Relaxed structures: P42/mnm MoO2(100) on Cmcm Sr3Sn2O7(100)

5 cells of MoO2(100) on 2 of Sr3Sn2O7(100), with [01-1] along [001]; the film is strained by +4.3% and −4.6% in the plane and −0.6% along its normal. The learned potential PET-MAD placed the film on the substrate, for up to three pairs of terminations. DFT then relaxed up to 6 Å on each side of the interface, with the rest of the substrate held and the rest of the film rigid, and the same atoms of each slab alone.

The interface (25 Mo, 106 O, 16 Sn and 24 Sr atoms), relaxed in r2SCAN+rVV10:
171
Lattice="5.7091 0 0 0 11.5818 0 0 0 48" pbc="T T F"
O 1.438 1.78 7.391
O 4.27 4.007 7.391
O 1.438 7.571 7.391
O 4.27 9.798 7.391
Sr 4.271 1.554 7.611
Sr 1.43 4.234 7.613
Sr 4.271 7.345 7.611
Sr 1.43 10.025 7.613
O 5.701 0.005 9.135
O 2.845 5.782 9.149
O 5.701 5.796 9.135
O 2.845 11.572 9.149
Sn 1.426 1.437 9.389
Sn 4.282 4.35 9.39
Sn 1.426 7.228 9.389
Sn 4.282 10.141 9.39
O 0.005 2.9 9.7
O 2.86 2.887 9.707
O 0.005 8.69 9.7
O 2.86 8.678 9.707
O 1.421 1.052 11.409
Sr 4.281 1.466 11.42
Sr 1.431 4.325 11.418
O 4.282 4.738 11.409
O 1.421 6.843 11.409
Sr 4.281 7.257 11.42
Sr 1.431 10.116 11.418
O 4.282 10.529 11.409
O 0 2.896 13.13
O 2.854 2.896 13.13
O 0 8.686 13.13
O 2.854 8.686 13.13
Sn 1.427 1.442 13.425
Sn 4.282 4.349 13.425
Sn 1.427 7.233 13.425
Sn 4.282 10.14 13.425
O 0 0 13.668
O 2.854 0 13.668
O 0 5.791 13.668
O 2.854 5.791 13.668
Sr 4.282 1.51 15.241
Sr 1.427 4.281 15.241
Sr 4.282 7.301 15.241
Sr 1.427 10.072 15.241
O 1.427 1.758 15.452
O 4.282 4.033 15.452
O 1.427 7.549 15.452
O 4.282 9.824 15.452
O 4.282 1.137 17.624
O 1.427 4.654 17.624
O 4.282 6.928 17.624
O 1.427 10.445 17.624
Sr 1.427 1.386 17.835
Sr 4.282 4.405 17.835
Sr 1.427 7.177 17.835
Sr 4.282 10.196 17.835
O 0 2.896 19.408
O 2.854 2.896 19.408
O 0 8.686 19.408
O 2.854 8.686 19.408
Sn 4.282 1.453 19.65
Sn 1.427 4.338 19.65
Sn 4.282 7.244 19.65
Sn 1.427 10.128 19.65
O 0 0 19.946
O 2.854 0 19.946
O 0 5.791 19.946
O 2.854 5.791 19.946
Sr 1.506 1.441 21.68
O 4.215 1.82 21.689
O 1.35 3.96 21.686
Sr 4.351 4.345 21.679
Sr 1.478 7.226 21.659
O 4.225 7.62 21.653
O 1.356 9.768 21.655
Sr 4.354 10.152 21.664
O 0.198 0.219 23.425
O 3.026 5.554 23.399
O 0.166 6.022 23.41
O 3.051 11.367 23.417
Sn 4.25 1.464 23.73
Sn 1.364 4.342 23.723
Sn 4.21 7.242 23.658
Sn 1.398 10.12 23.666
O 2.537 8.41 23.82
O 5.422 8.937 23.882
O 2.564 2.649 23.973
O 5.402 3.165 23.957
Sr 1.267 1.273 25.61
O 4.261 7.006 25.648
Sr 1.148 7.228 25.566
Sr 4.125 10.177 25.57
O 4.397 1.049 25.708
Sr 4.016 4.499 25.651
O 1.452 4.768 25.701
O 1.585 10.361 25.657
O 1.825 0.914 28.115
O 3.083 3.203 28.11
O 4.241 5.465 28.121
O 5.513 7.781 28.097
O 0.486 10.268 28.19
Mo 2.638 1.965 29.514
Mo 4.94 6.592 29.518
Mo 0.319 8.925 29.541
Mo 1.441 11.262 29.535
Mo 3.754 4.285 29.554
O 3.179 0.25 30.299
O 2.001 9.533 30.319
O 4.308 2.584 30.354
O 5.421 4.899 30.387
O 0.879 7.207 30.367
O 3.621 7.264 30.634
O 0.191 0.322 30.702
O 1.352 2.624 30.666
O 2.438 4.962 30.661
O 4.741 9.57 30.686
Mo 5.517 1.981 31.896
Mo 0.93 4.239 31.894
Mo 2.099 6.613 31.88
Mo 3.21 8.887 31.884
Mo 4.354 11.213 31.888
O 3.914 1.301 32.903
O 5.053 3.622 32.93
O 0.509 5.93 32.911
O 1.624 8.254 32.919
O 2.762 10.568 32.902
O 1.067 1.305 33.169
O 2.213 3.613 33.163
O 3.36 5.934 33.153
O 4.487 8.248 33.164
O 5.624 10.57 33.163
Mo 2.635 1.963 34.266
Mo 3.777 4.28 34.266
Mo 4.918 6.596 34.266
Mo 0.351 8.913 34.266
Mo 1.493 11.229 34.266
O 3.037 0.317 35.395
O 4.179 2.633 35.395
O 5.32 4.949 35.395
O 0.753 7.266 35.395
O 1.895 9.582 35.395
O 0.187 0.318 35.604
O 1.329 2.635 35.604
O 2.471 4.951 35.604
O 3.612 7.267 35.604
O 4.754 9.584 35.604
Mo 5.475 1.971 36.644
Mo 0.908 4.288 36.644
Mo 2.049 6.604 36.644
Mo 3.191 8.92 36.644
Mo 4.333 11.237 36.644
O 3.963 1.286 37.872
O 5.104 3.602 37.872
O 0.537 5.919 37.872
O 1.679 8.235 37.872
O 2.821 10.552 37.872
O 1.026 1.319 38.13
O 2.167 3.635 38.13
O 3.309 5.952 38.13
O 4.451 8.268 38.13
O 5.593 10.585 38.13
Mo 2.665 1.947 39.014
Mo 3.807 4.263 39.014
Mo 4.948 6.58 39.014
Mo 0.381 8.896 39.014
Mo 1.523 11.212 39.014
O 2.201 0.735 40.406
O 3.343 3.052 40.406
O 4.485 5.368 40.406
O 5.627 7.684 40.406
O 1.06 10.001 40.406

The strained slab of P42/mnm MoO2(100) alone (25 Mo and 50 O atoms), relaxed in r2SCAN+rVV10:
75
Lattice="5.7091 0 0 0 11.5818 0 0 0 25.6" pbc="T T F"
O 1.869 0.898 6.675
O 3.011 3.216 6.672
O 4.153 5.534 6.674
O 5.293 7.847 6.674
O 0.729 10.166 6.674
Mo 2.589 1.987 8.069
Mo 3.732 4.303 8.069
Mo 4.872 6.62 8.072
Mo 0.308 8.935 8.068
Mo 1.448 11.251 8.072
O 3.126 0.279 8.893
O 4.266 2.594 8.892
O 5.408 4.91 8.894
O 0.841 7.227 8.893
O 1.983 9.542 8.894
O 0.146 0.335 9.195
O 1.29 2.652 9.196
O 2.434 4.967 9.197
O 3.572 7.288 9.196
O 4.719 9.599 9.197
Mo 5.479 1.969 10.422
Mo 0.909 4.286 10.422
Mo 2.052 6.598 10.422
Mo 3.195 8.92 10.422
Mo 4.335 11.232 10.422
O 3.888 1.316 11.449
O 5.03 3.631 11.45
O 0.462 5.95 11.449
O 1.604 8.264 11.448
O 2.746 10.582 11.45
O 1.046 1.313 11.688
O 2.187 3.63 11.688
O 3.33 5.945 11.687
O 4.471 8.262 11.687
O 5.614 10.579 11.687
Mo 2.607 1.978 12.8
Mo 3.749 4.294 12.8
Mo 4.891 6.611 12.8
Mo 0.324 8.927 12.8
Mo 1.466 11.243 12.8
O 3.01 0.331 13.929
O 4.151 2.647 13.929
O 5.293 4.964 13.929
O 0.726 7.28 13.929
O 1.868 9.597 13.929
O 0.16 0.333 14.138
O 1.302 2.649 14.138
O 2.443 4.965 14.138
O 3.585 7.282 14.138
O 4.727 9.598 14.138
Mo 5.447 1.986 15.178
Mo 0.88 4.302 15.178
Mo 2.022 6.619 15.178
Mo 3.164 8.935 15.178
Mo 4.306 11.251 15.178
O 3.936 1.301 16.406
O 5.077 3.617 16.406
O 0.51 5.933 16.406
O 1.652 8.25 16.406
O 2.794 10.566 16.406
O 0.998 1.334 16.664
O 2.14 3.65 16.664
O 3.282 5.966 16.664
O 4.424 8.283 16.664
O 5.566 10.599 16.664
Mo 2.638 1.962 17.548
Mo 3.779 4.278 17.548
Mo 4.921 6.594 17.548
Mo 0.354 8.911 17.548
Mo 1.496 11.227 17.548
O 2.174 0.75 18.94
O 3.316 3.066 18.94
O 4.458 5.382 18.94
O 5.6 7.699 18.94
O 1.032 10.015 18.94
